Relaxed crystal structures

Pd4CuSb (Cmmm), relaxed in r2SCAN:
{"group": "Cmmm", "cell": {"a": 4.333, "b": 9.854, "c": 4.31}, "sites": [["Pd", "4i", 0, 0.3434, 0], ["Pd", "4j", 0, 0.1566, 0.5], ["Cu", "2a", 0, 0, 0], ["Sb", "2c", 0.5, 0, 0.5]]}

Pd3InSb2 (Cmcm), relaxed in r2SCAN:
{"group": "Cmcm", "cell": {"a": 12.297, "b": 6.941, "c": 5.711}, "sites": [["Pd", "4a", 0, 0, 0], ["Pd", "8e", 0.327, 0, 0], ["In", "4c", 0, 0.3487, 0.25], ["Sb", "8g", 0.1614, 0.8307, 0.25]]}

SrPd5Sb3 (Cmcm), relaxed in r2SCAN:
{"group": "Cmcm", "cell": {"a": 4.172, "b": 13.823, "c": 13.268}, "sites": [["Sr", "4c", 0, 0.1635, 0.25], ["Pd", "4a", 0, 0, 0], ["Pd", "8f", 0, 0.1937, 0.5695], ["Pd", "8f", 0, 0.4559, 0.1451], ["Sb", "4c", 0, 0.888, 0.25], ["Sb", "8f", 0, 0.378, 0.542]]}

Pd5Cu2Sb (I4/mmm), relaxed in r2SCAN:
{"group": "I4/mmm", "cell": {"a": 4.065, "c": 14.207}, "sites": [["Pd", "2a", 0, 0, 0], ["Pd", "8g", 0, 0.5, 0.1359], ["Cu", "4e", 0, 0, 0.2489], ["Sb", "2b", 0, 0, 0.5]]}

MgPd6Sb (P4/mmm), relaxed in r2SCAN:
{"group": "P4/mmm", "cell": {"a": 5.577, "c": 4.031}, "sites": [["Mg", "1a", 0, 0, 0], ["Pd", "2f", 0, 0.5, 0], ["Pd", "4k", 0.2486, 0.2486, 0.5], ["Sb", "1c", 0.5, 0.5, 0]]}

Pd6SnSb (P4/mmm), relaxed in r2SCAN:
{"group": "P4/mmm", "cell": {"a": 5.677, "c": 4.002}, "sites": [["Sn", "1a", 0, 0, 0], ["Pd", "2f", 0, 0.5, 0], ["Pd", "4k", 0.2488, 0.2488, 0.5], ["Sb", "1c", 0.5, 0.5, 0]]}
